Relaxed point defects in La2Se3O9 (Pnma)

Each is one defect in a periodic cell, named by the atoms that it adds and removes. Nearby atoms may have rearranged, and its site needn't be the most stable one. Unless it was free, the lattice is the bulk crystal's, which may come from another functional.

One interstitial La atom (La17O72Se24, charge +3), loosely relaxed in r2SCAN:
113
Lattice="-8.4763 0 7.1 -8.4763 0 -7.1 0 -14.3273 0" pbc="T T T"
Se -8.794 -10.753 -6.566
O -9.101 -6.571 -6.108
O -9.094 -0.596 -6.078
O -8.946 -12.078 -5.485
O -8.94 -9.412 -5.5
La -10.965 -8.275 -4.851
La -10.99 -13.233 -4.835
Se -8.908 -5.451 -4.808
Se -8.914 -1.717 -4.78
O -7.51 -6.196 -4.2
O -7.513 -0.984 -4.167
O -11.492 -10.727 -4.027
O -10.217 -5.98 -3.84
O -10.226 -1.193 -3.811
O -6.745 -12.877 -3.313
O -6.763 -8.629 -3.338
O -5.473 -3.613 -3.113
O -9.448 -13.041 -2.907
O -9.458 -8.467 -2.896
Se -12.169 -3.552 -2.829
Se -3.81 -3.598 -2.721
O -12.088 -13.677 -2.512
O -3.658 -13.695 -2.464
O -12.093 -7.76 -2.54
O -3.653 -7.815 -2.475
La -5.876 -6.351 -2.358
La -5.886 -0.834 -2.314
Se -8.002 -12.456 -2.248
Se -8 -9.02 -2.24
La -14.361 -6.216 -2.164
O -8.28 -4.92 -1.916
O -8.246 -2.197 -1.855
O -12.117 -4.902 -1.809
O -12.081 -2.227 -1.783
O -3.787 -4.966 -1.675
O -3.797 -2.224 -1.695
Se -12.384 -12.469 -1.299
Se -12.374 -8.993 -1.343
Se -3.914 -9.046 -1.283
La -10.153 -6.475 -1.349
La -1.657 -6.381 -1.299
La -1.662 -0.816 -1.278
La -10.146 -0.656 -1.322
Se -3.918 -12.496 -1.244
O -7.852 -13.753 -1.089
O -7.843 -7.685 -1.122
Se -7.581 -3.585 -1.135
O -13.755 -13.248 -0.681
O -13.765 -8.252 -0.721
O -5.251 -13.332 -0.579
O -5.287 -8.267 -0.631
O -1.393 -3.629 -0.525
O -2.581 -8.777 -0.26
O -11.115 -8.619 -0.254
O -11.102 -12.828 -0.23
O -2.574 -12.771 -0.239
O -14.348 -5.761 0.229
O -5.93 -5.649 0.186
O -14.342 -1.414 0.246
O -5.924 -1.58 0.271
O -15.582 -10.751 0.407
O -7.128 -10.826 0.446
O -8.434 -3.608 0.36
Se -8.821 -10.762 0.624
O -3.351 -6.536 0.582
O -11.668 -6.028 0.642
O -3.297 -0.74 0.603
O -11.662 -1.089 0.672
O -9.211 -6.744 1.094
Se -4.455 -5.401 1.077
O -9.177 -0.413 1.132
La -6.838 -13.403 1.228
La -15.287 -8.091 1.247
La -6.829 -8.023 1.203
Se -4.481 -1.721 1.225
La -15.292 -13.419 1.273
Se -13.085 -5.383 1.316
Se -13.071 -1.773 1.329
O -8.901 -9.387 1.641
O -8.968 -12.066 1.72
O -13.278 -12.09 1.821
O -13.276 -9.407 1.803
O -4.804 -12.084 1.85
O -4.815 -9.343 1.873
La -6.709 -3.629 2.016
Se -9.488 -5.376 2.106
Se -9.446 -1.798 2.125
La -11.088 -13.247 2.311
La -11.077 -8.265 2.288
O -13.334 -6.658 2.458
O -5.062 -6.133 2.511
O -5.021 -0.752 2.532
O -13.346 -0.522 2.489
O -7.9 -5.392 2.792
O -7.859 -1.821 2.814
Se -13.216 -10.744 2.868
Se -4.719 -10.725 2.878
O -11.511 -10.74 3.088
O -10.421 -6.045 3.355
O -10.391 -1.151 3.375
O -6.909 -13.293 3.689
O -6.898 -8.144 3.657
O -5.435 -3.508 4.066
O -9.522 -8.445 4.225
O -9.537 -13.092 4.258
Se -7.995 -8.918 4.74
Se -8.029 -12.568 4.778
La -5.906 -0.929 4.948
O -7.943 -4.945 5.478
O -7.973 -2.223 5.52
O -7.877 -13.74 6.042
O -7.88 -7.761 6.019
Se -8.171 -3.601 6.528

One interstitial La atom (La17O72Se24, charge +2, atomic moments summing to 0.7 μB), loosely relaxed in r2SCAN:
113
Lattice="-8.4763 0 7.1 -8.4763 0 -7.1 0 -14.3273 0" pbc="T T T"
Se -8.753 -10.732 -6.614
O -9.153 -0.497 -6.074
O -9.079 -6.65 -6.019
O -8.943 -12.077 -5.564
O -8.897 -9.432 -5.498
La -10.987 -13.186 -4.866
Se -8.955 -1.702 -4.853
La -10.934 -8.299 -4.806
Se -8.895 -5.453 -4.786
O -7.459 -6.118 -4.173
O -7.516 -1.065 -4.23
O -11.522 -10.721 -4.041
O -10.175 -5.983 -3.786
O -10.224 -1.193 -3.829
O -6.77 -12.895 -3.404
O -6.733 -8.592 -3.308
O -5.411 -3.493 -3.089
O -9.456 -13.017 -2.971
O -9.42 -8.486 -2.868
Se -11.727 -3.557 -2.86
O -12.077 -13.676 -2.612
Se -3.765 -3.559 -2.644
O -3.657 -13.651 -2.525
O -12.05 -7.774 -2.541
O -3.633 -7.833 -2.449
La -5.916 -0.819 -2.388
Se -8.007 -12.437 -2.328
La -5.883 -6.32 -2.321
Se -7.959 -9.004 -2.199
La -14.366 -5.966 -2.157
O -12.05 -4.898 -1.857
O -12.084 -2.216 -1.871
O -8.19 -4.925 -1.788
O -8.256 -2.2 -1.785
O -3.816 -4.963 -1.653
O -3.751 -2.186 -1.605
Se -12.437 -12.528 -1.369
La -10.172 -0.645 -1.36
Se -3.937 -12.403 -1.35
Se -12.384 -8.934 -1.299
La -10.149 -6.455 -1.303
La -1.709 -0.642 -1.311
O -7.868 -13.736 -1.17
Se -3.955 -9.044 -1.25
La -1.659 -6.463 -1.243
O -7.829 -7.663 -1.086
Se -7.538 -3.547 -1.021
O -13.744 -13.385 -0.729
O -5.302 -13.176 -0.704
O -13.729 -8.126 -0.681
O -5.297 -8.21 -0.605
O -11.115 -12.826 -0.311
O -2.619 -12.666 -0.3
O -1.53 -3.956 -0.258
O -2.609 -8.833 -0.227
O -11.106 -8.557 -0.215
O -5.967 -1.372 0.124
O -5.88 -5.618 0.205
O -14.367 -1.52 0.241
O -7.135 -10.934 0.341
O -14.345 -5.674 0.283
O -15.54 -10.777 0.382
O -8.353 -3.589 0.477
Se -8.802 -10.743 0.595
O -3.346 -6.587 0.641
O -11.682 -1.095 0.602
O -3.399 -0.58 0.635
O -11.646 -5.885 0.669
Se -4.511 -1.782 0.963
La -6.855 -13.397 1.134
O -9.22 -6.726 1.115
Se -4.383 -5.35 1.051
O -9.152 -0.437 1.128
La -15.28 -13.438 1.187
La -15.261 -8.031 1.245
La -6.809 -7.866 1.281
Se -13.06 -1.79 1.308
Se -13.075 -5.327 1.378
O -8.792 -9.375 1.626
O -13.261 -12.078 1.738
O -8.977 -12.054 1.686
O -13.257 -9.387 1.777
O -4.84 -12.094 1.853
O -4.851 -9.341 1.867
Se -9.465 -1.814 2.133
La -11.07 -13.253 2.236
Se -9.378 -5.379 2.187
La -6.579 -3.604 2.231
La -11.039 -8.246 2.31
O -13.365 -0.504 2.424
O -13.3 -6.652 2.475
O -5.01 -5.951 2.541
O -5.107 -1.301 2.503
Se -13.21 -10.747 2.806
O -7.777 -5.561 2.808
Se -4.754 -10.721 2.868
O -7.958 -1.871 2.94
O -11.506 -10.743 3.046
O -10.458 -1.12 3.334
O -10.36 -6.045 3.401
O -6.919 -13.496 3.599
O -6.83 -8.105 3.722
O -9.508 -13.053 4.216
O -9.464 -8.47 4.202
O -5.936 -3.591 4.325
Se -7.936 -12.654 4.688
Se -7.933 -8.923 4.75
La -6.006 -1.267 4.915
O -8.103 -5.022 5.533
O -8.319 -2.289 5.675
O -7.879 -13.79 5.991
O -7.91 -7.833 6.084
Se -8.342 -3.714 6.633

One interstitial Se atom (La16O72Se25, charge +6), loosely relaxed in r2SCAN:
113
Lattice="-8.4763 0 7.1 -8.4763 0 -7.1 0 -14.3273 0" pbc="T T T"
Se -8.91 -10.734 -6.545
O -9.194 -0.717 -6.099
O -9.124 -6.61 -5.938
O -9.355 -12.238 -5.812
La -7.241 -13.504 -5.75
La -6.963 -8.018 -5.68
O -9.101 -9.492 -5.395
La -11.051 -8.074 -4.824
Se -8.98 -1.872 -4.808
Se -8.923 -5.435 -4.674
O -7.427 -1.358 -4.403
O -11.315 -10.923 -3.958
O -7.579 -6.209 -3.999
O -10.24 -5.876 -3.675
O -9.953 -1.028 -3.663
O -6.694 -13.23 -3.324
O -6.803 -8.704 -3.254
O -9.012 -11.954 -3.174
O -5.541 -3.743 -3.138
Se -3.841 -3.793 -2.958
O -9.525 -8.454 -2.822
Se -12.291 -3.604 -2.754
O -3.773 -13.874 -2.564
La -5.858 -1.269 -2.481
O -11.247 -13.032 -2.395
Se -10.468 -11.493 -2.449
O -12.216 -8.212 -2.438
O -3.674 -7.853 -2.437
Se -8.071 -9.022 -2.151
La -5.924 -6.33 -2.175
Se -7.238 -12.356 -2
O -3.752 -2.41 -1.917
O -3.749 -5.069 -1.844
O -12.216 -2.152 -1.783
O -12.204 -4.944 -1.709
O -7.95 -2.242 -1.731
O -8.088 -4.937 -1.596
Se -3.909 -12.617 -1.416
O -12.855 -10.664 -1.297
La -10.063 -0.976 -1.266
Se -3.905 -9.041 -1.197
La -10.114 -6.349 -1.223
La -1.705 -6.349 -1.201
La -1.831 -1.224 -1.24
O -8.066 -13.476 -1.05
Se -12.479 -9.023 -1.016
O -7.876 -7.718 -1.028
O -5.58 -12.941 -0.928
Se -8.127 -3.556 -0.613
O -13.848 -8.315 -0.479
O -5.279 -8.316 -0.527
O -1.325 -3.662 -0.377
O -9.819 -3.381 -0.424
Se -12.576 -12.494 -0.282
O -3.042 -13.387 -0.208
O -2.6 -8.651 -0.168
O -11.106 -8.903 -0.113
O -5.753 -1.178 0.089
O -14.418 -1.105 0.13
O -11.075 -12.139 0.252
O -14.465 -5.823 0.295
O -5.935 -5.791 0.325
O -11.961 -0.211 0.254
O -11.807 -6.365 0.567
O -15.698 -10.913 0.719
O -7.083 -10.84 0.741
O -3.269 -6.157 0.696
Se -8.784 -10.805 0.841
O -3.191 -1.572 0.877
Se -12.985 -1.525 0.915
O -9.123 -6.61 1.116
O -9.218 -0.629 1.052
La -6.845 -13.5 1.309
O -13.425 -12.295 1.271
Se -13.1 -5.476 1.255
Se -4.794 -1.909 1.3
La -6.819 -8.04 1.369
Se -4.638 -5.429 1.375
O -13.203 -9.436 1.843
O -8.989 -9.406 1.788
O -4.722 -12.176 1.859
O -4.65 -9.531 1.925
O -8.927 -12.121 1.967
La -2.709 -13.642 2.109
Se -8.97 -1.94 2.19
Se -8.899 -5.386 2.329
La -11.028 -8.021 2.398
O -13.159 -0.799 2.428
La -10.865 -13.474 2.495
O -13.359 -6.609 2.538
O -4.905 -0.627 2.505
O -4.87 -6.669 2.583
Se -13.365 -10.861 2.659
O -7.492 -1.336 2.75
Se -4.755 -10.862 2.908
O -7.497 -6.066 2.974
O -11.813 -11.171 3.171
O -10.173 -1.487 3.307
O -10.186 -5.815 3.371
O -6.778 -13.141 3.705
O -6.794 -8.547 3.849
O -5.514 -3.601 4.135
O -9.497 -8.322 4.261
O -9.401 -13.423 4.486
La -6.111 -1.176 4.702
Se -7.958 -12.574 4.81
Se -8.074 -8.987 4.897
La -5.995 -6.259 4.881
O -8.01 -4.985 5.449
O -8.072 -2.294 5.424
O -7.382 -13.57 6.085
O -7.883 -7.765 6.114
Se -8.116 -3.658 6.502

One interstitial Se atom (La16O72Se25, charge +4), loosely relaxed in r2SCAN:
113
Lattice="-8.4763 0 7.1 -8.4763 0 -7.1 0 -14.3273 0" pbc="T T T"
Se -8.966 -10.743 -6.409
O -8.987 -6.624 -6.043
O -8.988 -0.536 -6.03
O -9.007 -12.094 -5.365
O -9.006 -9.388 -5.369
Se -8.753 -5.385 -4.88
Se -8.754 -1.787 -4.878
La -11.04 -13.392 -4.784
La -11.039 -8.101 -4.79
O -7.248 -5.975 -4.29
O -7.247 -1.206 -4.285
O -11.377 -10.745 -4.021
O -9.919 -5.861 -3.739
O -9.917 -1.318 -3.731
O -6.91 -12.889 -3.393
O -6.909 -8.605 -3.393
Se -12.337 -3.59 -3.143
O -9.576 -13.075 -2.771
O -9.578 -8.422 -2.769
Se -4.044 -3.587 -2.707
O -5.86 -3.594 -2.608
O -12.12 -13.775 -2.497
O -12.121 -7.719 -2.496
O -3.584 -13.741 -2.434
O -3.584 -7.744 -2.433
La -5.836 -0.543 -2.252
Se -8.101 -12.446 -2.248
Se -8.099 -9.046 -2.247
La -5.842 -6.619 -2.25
O -12.112 -4.955 -2.073
O -12.129 -2.213 -2.085
O -3.789 -4.94 -1.763
O -3.795 -2.218 -1.784
O -7.916 -4.915 -1.627
O -7.907 -2.25 -1.627
Se -3.716 -12.448 -1.264
Se -3.721 -9.042 -1.269
La -10.028 -6.291 -1.331
La -1.608 -6.272 -1.252
La -10.026 -0.885 -1.324
Se -12.276 -12.622 -1.222
Se -12.275 -8.881 -1.227
La -1.611 -0.896 -1.243
O -7.82 -13.728 -1.091
O -7.822 -7.764 -1.089
Se -7.069 -3.585 -1.082
O -13.842 -13.069 -0.789
O -13.845 -8.456 -0.796
O -5.229 -12.977 -0.693
O -5.227 -8.504 -0.689
O -10.341 -3.565 -0.465
O -1.249 -3.579 -0.531
O -2.543 -12.96 -0.156
O -2.536 -8.553 -0.165
O -11.271 -13.438 -0.088
O -11.278 -8.054 -0.09
Se -11.962 -3.573 -0.141
O -5.848 -5.932 0.121
O -5.839 -1.23 0.119
O -14.334 -5.898 0.198
O -14.363 -1.286 0.202
O -7.195 -10.74 0.437
O -15.739 -10.744 0.45
Se -8.885 -10.739 0.608
O -3.167 -6.072 0.676
O -3.158 -1.129 0.688
O -9.31 -6.503 1.03
O -11.894 -4.999 1.001
O -11.903 -2.139 0.991
O -9.298 -0.65 1.034
La -15.298 -13.253 1.18
La -15.295 -8.237 1.178
Se -4.629 -5.421 1.215
Se -4.634 -1.75 1.224
La -6.765 -13.331 1.269
La -6.765 -8.159 1.27
O -9 -12.105 1.628
O -9.001 -9.374 1.63
Se -13.634 -5.292 1.587
Se -13.641 -1.864 1.592
O -13.202 -12.088 1.831
O -13.202 -9.38 1.839
O -4.735 -12.096 1.903
O -4.734 -9.391 1.904
Se -8.937 -5.356 2.27
Se -8.943 -1.802 2.274
La -10.978 -13.349 2.37
La -10.978 -8.124 2.37
O -13.214 -6.665 2.47
O -4.864 -6.6 2.454
O -4.864 -0.558 2.453
O -13.23 -0.476 2.457
O -7.501 -6.101 2.776
O -7.484 -1.098 2.767
Se -13.088 -10.738 2.874
Se -4.595 -10.745 2.948
O -11.391 -10.736 3.042
O -10.138 -5.827 3.397
O -10.125 -1.291 3.403
O -6.858 -12.954 3.717
O -6.847 -8.549 3.717
O -5.538 -3.604 3.953
O -9.527 -13.028 4.267
O -9.515 -8.413 4.254
La -5.961 -6.322 4.711
La -5.963 -0.841 4.715
Se -8.046 -9.001 4.844
Se -8.043 -12.479 4.851
O -7.931 -4.949 5.326
O -7.931 -2.221 5.323
O -7.863 -13.774 5.996
O -7.853 -7.714 5.995
Se -8.039 -3.584 6.353

One interstitial Se atom (La16O72Se25, charge +5, atomic moments summing to 0.9 μB), loosely relaxed in r2SCAN:
113
Lattice="-8.4763 0 7.1 -8.4763 0 -7.1 0 -14.3273 0" pbc="T T T"
Se -8.909 -10.769 -6.492
O -9.21 -0.734 -6.077
O -9.099 -6.624 -5.989
La -7.183 -13.579 -5.724
O -9.298 -12.252 -5.692
La -6.92 -8.118 -5.728
O -9.122 -9.486 -5.39
La -11.035 -7.998 -4.828
Se -8.841 -5.42 -4.763
Se -9.039 -1.9 -4.783
O -7.454 -1.461 -4.404
O -7.519 -6.224 -4.08
O -11.373 -10.805 -3.819
O -10.168 -5.773 -3.749
O -9.966 -1.029 -3.635
O -6.782 -13.222 -3.303
O -6.821 -8.713 -3.273
O -9.056 -11.805 -3.054
O -5.546 -3.732 -3.14
Se -3.847 -3.755 -2.953
O -9.524 -8.369 -2.858
Se -12.308 -3.528 -2.823
O -3.811 -13.896 -2.539
O -11.238 -13.115 -2.538
O -3.655 -7.861 -2.453
O -12.083 -7.61 -2.409
La -5.916 -1.243 -2.429
Se -10.568 -11.548 -2.343
Se -8.103 -8.984 -2.168
La -5.917 -6.344 -2.216
Se -7.283 -12.323 -1.974
O -3.74 -5.068 -1.882
O -3.775 -2.397 -1.886
O -12.238 -2.083 -1.86
O -7.987 -4.89 -1.68
O -12.194 -4.838 -1.748
O -8.018 -2.186 -1.661
Se -3.943 -12.596 -1.442
La -10.1 -6.21 -1.269
Se -3.88 -9.041 -1.205
Se -12.315 -8.814 -1.21
La -1.685 -6.345 -1.236
La -1.838 -1.192 -1.231
La -10.127 -0.921 -1.18
O -13.013 -11.216 -1.143
O -7.858 -7.671 -1.062
O -8.097 -13.461 -1.036
O -5.589 -12.938 -0.908
Se -8.115 -3.567 -0.623
O -5.266 -8.334 -0.536
O -13.702 -8.194 -0.527
O -1.348 -3.668 -0.399
O -9.813 -3.536 -0.447
Se -12.729 -12.634 -0.345
O -3.014 -13.268 -0.22
O -10.993 -8.618 -0.189
O -2.584 -8.628 -0.178
O -11.105 -12.653 0.126
O -5.802 -1.172 0.117
O -14.303 -1.02 0.126
O -14.44 -5.852 0.274
O -5.938 -5.783 0.258
O -7.224 -10.948 0.594
O -11.761 -6.251 0.593
O -3.262 -6.13 0.641
O -11.697 -0.972 0.632
O -15.69 -10.872 0.745
Se -8.91 -10.847 0.862
O -3.229 -1.53 0.861
O -9.108 -6.598 1.099
Se -13.123 -1.774 1.112
O -9.09 -0.572 1.107
La -6.883 -13.469 1.32
La -6.83 -8.013 1.333
Se -13.117 -5.493 1.285
Se -4.639 -5.39 1.293
Se -4.824 -1.876 1.324
O -13.385 -12.36 1.369
O -13.157 -9.479 1.786
O -8.954 -9.417 1.791
O -4.733 -12.127 1.934
O -8.992 -12.127 2.014
O -4.665 -9.48 1.995
La -2.713 -13.645 2.095
Se -8.936 -1.942 2.191
Se -8.903 -5.376 2.312
La -11.009 -8.035 2.358
La -10.943 -13.588 2.459
O -13.345 -6.688 2.508
O -4.879 -6.602 2.515
O -13.311 -0.834 2.523
O -4.922 -0.583 2.509
Se -13.285 -10.906 2.625
O -7.447 -1.431 2.794
Se -4.772 -10.817 2.985
O -7.498 -6.053 2.958
O -11.702 -11.178 3.082
O -10.125 -1.519 3.339
O -10.189 -5.813 3.351
O -6.852 -13.15 3.727
O -6.752 -8.526 3.826
O -5.533 -3.563 4.09
O -9.458 -8.295 4.227
O -9.467 -13.437 4.492
La -6.108 -1.124 4.743
Se -8.037 -12.58 4.828
La -5.946 -6.2 4.837
Se -8.04 -8.982 4.861
O -7.996 -4.961 5.446
O -8.061 -2.262 5.494
O -7.476 -13.569 6.118
O -7.846 -7.795 6.102
Se -8.136 -3.652 6.522

O in place of one La atom (La15O73Se24, charge +1, atomic moments summing to 1.7 μB), loosely relaxed in r2SCAN:
112
Lattice="-8.4763 0 7.1 -8.4763 0 -7.1 0 -14.3273 0" pbc="T T T"
Se -8.63 -10.763 -6.258
O -9.102 -6.48 -6.033
O -9.155 -0.574 -6.031
O -9.066 -9.263 -5.525
O -9.025 -11.912 -5.112
La -11.037 -13.375 -4.9
La -11.065 -8.046 -4.846
Se -8.91 -5.304 -4.777
Se -8.788 -1.683 -4.818
O -7.514 -6.017 -4.139
O -7.462 -1.008 -4.054
O -11.472 -10.839 -3.904
O -10.197 -5.769 -3.759
O -10.14 -1.532 -3.799
O -6.73 -13.138 -3.327
O -6.799 -8.545 -3.326
O -9.446 -13.488 -2.988
O -5.543 -3.622 -3.031
O -9.481 -8.254 -2.934
Se -12.318 -3.584 -2.894
Se -3.845 -3.621 -2.881
O -3.66 -7.758 -2.521
O -12.115 -7.747 -2.491
O -3.542 -13.851 -2.438
O -12.167 -13.723 -2.448
Se -8.06 -12.672 -2.406
Se -8.092 -8.966 -2.284
La -5.928 -6.255 -2.249
La -5.813 -0.968 -2.223
O -3.731 -4.998 -1.869
O -12.223 -4.946 -1.863
O -3.7 -2.311 -1.791
O -12.156 -2.238 -1.843
O -7.918 -2.264 -1.659
O -8.01 -4.96 -1.641
Se -12.082 -12.385 -1.427
Se -3.778 -12.568 -1.287
Se -3.866 -8.964 -1.293
La -10.163 -6.267 -1.282
La -1.694 -6.264 -1.26
La -10.072 -1.009 -1.268
Se -12.37 -8.912 -1.246
La -1.643 -0.964 -1.231
O -7.884 -13.709 -1.036
O -7.88 -7.775 -1.048
O -13.884 -12.646 -0.696
O -5.19 -13.248 -0.638
O -5.257 -8.265 -0.627
O -13.734 -8.153 -0.599
Se -8.064 -3.603 -0.6
O -1.295 -3.582 -0.424
O -9.763 -3.531 -0.415
O -10.957 -12.854 -0.3
O -2.584 -8.539 -0.255
O -2.49 -12.927 -0.214
O -11.067 -8.521 -0.212
O -5.949 -5.787 0.235
O -14.406 -5.686 0.23
O -14.335 -1.512 0.213
O -5.946 -1.379 0.286
O -7.184 -10.686 0.522
O -11.75 -0.868 0.526
Se -8.887 -10.726 0.627
O -11.716 -6.007 0.649
O -3.283 -1.033 0.615
O -13.963 -13.052 0.651
O -3.265 -6.053 0.65
O -15.432 -10.487 0.941
O -9.116 -6.599 1.071
O -9.076 -0.63 1.058
Se -13.01 -1.793 1.2
La -6.79 -13.373 1.26
La -6.816 -8.097 1.283
La -15.351 -7.944 1.292
Se -4.674 -5.37 1.292
Se -13.124 -5.318 1.285
Se -4.636 -1.766 1.314
O -13.077 -12.229 1.392
O -9.026 -12.117 1.611
O -9.077 -9.419 1.716
O -4.741 -12.072 1.789
O -13.192 -9.344 1.847
O -4.702 -9.379 1.882
La -11.05 -7.974 2.273
Se -8.881 -5.363 2.267
Se -8.815 -1.784 2.314
La -10.983 -13.467 2.362
O -4.892 -6.597 2.495
O -13.359 -6.546 2.483
O -4.837 -0.558 2.536
Se -13.504 -10.795 2.634
O -13.14 -0.888 2.626
Se -4.673 -10.762 2.893
O -7.484 -6.045 2.917
O -7.446 -1.01 2.928
O -11.942 -11.142 3.16
O -10.161 -5.767 3.329
O -10.087 -1.319 3.358
O -6.801 -12.805 3.724
O -6.827 -8.547 3.78
O -5.543 -3.536 4.056
O -9.521 -12.938 4.196
O -9.52 -8.308 4.187
Se -8.102 -8.962 4.841
La -5.933 -6.243 4.827
La -5.949 -0.994 4.836
Se -8.025 -12.579 4.899
O -8 -4.993 5.437
O -7.972 -2.322 5.362
O -7.85 -14.03 5.778
O -7.885 -7.728 6.032
Se -8.08 -3.625 6.464

O in place of one La atom (La15O73Se24, charge -1), loosely relaxed in r2SCAN:
112
Lattice="-8.4763 0 7.1 -8.4763 0 -7.1 0 -14.3273 0" pbc="T T T"
Se -8.745 -10.746 -6.272
O -9.094 -6.499 -6.062
O -9.141 -0.568 -5.952
O -9.116 -9.225 -5.522
O -9.115 -11.848 -5.074
Se -8.93 -1.877 -4.855
La -10.922 -13.499 -4.795
La -11.101 -8.1 -4.821
Se -8.897 -5.338 -4.797
O -7.391 -1.676 -4.249
O -7.523 -6.082 -4.145
O -11.553 -10.536 -3.852
O -10.2 -5.772 -3.785
O -10.016 -1.313 -3.619
O -6.962 -13.21 -3.385
O -6.826 -8.563 -3.316
O -5.512 -3.702 -3.061
O -9.505 -8.239 -2.91
Se -12.309 -3.563 -2.891
Se -3.821 -3.639 -2.869
O -9.629 -13.12 -2.679
O -3.66 -7.779 -2.53
O -12.113 -7.654 -2.455
O -3.567 -13.926 -2.362
O -12.229 -13.534 -2.445
La -5.939 -0.943 -2.434
Se -8.032 -12.574 -2.274
Se -8.117 -8.956 -2.265
La -5.913 -6.264 -2.277
O -12.193 -2.193 -1.874
O -3.71 -5.016 -1.842
O -12.176 -4.9 -1.83
O -3.734 -2.306 -1.822
O -7.953 -4.95 -1.688
O -7.933 -2.237 -1.559
Se -11.624 -12.275 -1.49
Se -3.699 -12.568 -1.286
Se -3.903 -8.997 -1.317
Se -12.356 -8.899 -1.276
La -1.69 -6.3 -1.255
La -10.157 -6.241 -1.281
La -10.108 -1.004 -1.171
La -1.657 -0.987 -1.132
O -7.858 -13.744 -1.003
O -7.894 -7.749 -1.044
O -5.267 -12.909 -0.767
O -13.297 -11.632 -0.833
O -5.3 -8.285 -0.678
O -13.728 -8.181 -0.594
Se -8.05 -3.636 -0.598
O -1.311 -3.671 -0.491
O -9.749 -3.647 -0.43
O -2.629 -8.593 -0.263
O -11.068 -13.129 -0.162
O -11.059 -8.534 -0.218
O -2.606 -13.163 -0.094
O -14.08 -1.046 0.041
O -13.859 -12.52 0.116
O -5.775 -1.174 0.135
O -5.943 -5.8 0.232
O -14.394 -5.669 0.226
O -7.219 -10.684 0.549
O -3.275 -6.123 0.637
O -11.723 -6.037 0.65
Se -8.92 -10.756 0.676
O -3.148 -1.437 0.808
O -11.517 -1.34 0.794
O -15.538 -10.463 0.904
O -9.119 -6.585 1.07
O -9.026 -0.548 1.145
La -6.722 -13.368 1.199
Se -13.129 -1.773 1.211
O -13.169 -12.262 1.324
La -6.844 -8.096 1.267
La -15.359 -8.005 1.286
Se -4.654 -5.385 1.276
Se -13.121 -5.33 1.303
Se -4.712 -1.799 1.315
O -9.043 -12.113 1.681
O -9.114 -9.415 1.73
O -4.621 -12.067 1.824
O -4.809 -9.37 1.796
O -13.186 -9.423 1.867
La -11.092 -7.995 2.259
Se -8.897 -5.373 2.29
Se -8.851 -1.832 2.289
La -11.042 -13.57 2.388
O -13.37 -6.6 2.464
O -4.897 -6.573 2.508
O -4.823 -0.508 2.476
Se -13.619 -10.899 2.575
O -13.168 -0.723 2.575
O -7.318 -1.377 2.81
Se -4.725 -10.722 2.864
O -7.496 -6.061 2.925
O -12.138 -11.346 3.24
O -10.177 -5.811 3.337
O -9.95 -1.274 3.476
O -6.91 -13.004 3.633
O -6.823 -8.554 3.777
O -5.529 -3.603 4.062
O -9.519 -8.332 4.19
O -9.614 -12.885 4.262
Se -8.059 -12.575 4.845
Se -8.092 -8.973 4.841
La -5.909 -6.226 4.834
La -5.97 -0.926 4.794
O -7.965 -5 5.414
O -7.938 -2.312 5.467
O -7.872 -13.977 5.794
O -7.88 -7.731 6.024
Se -8.088 -3.666 6.483
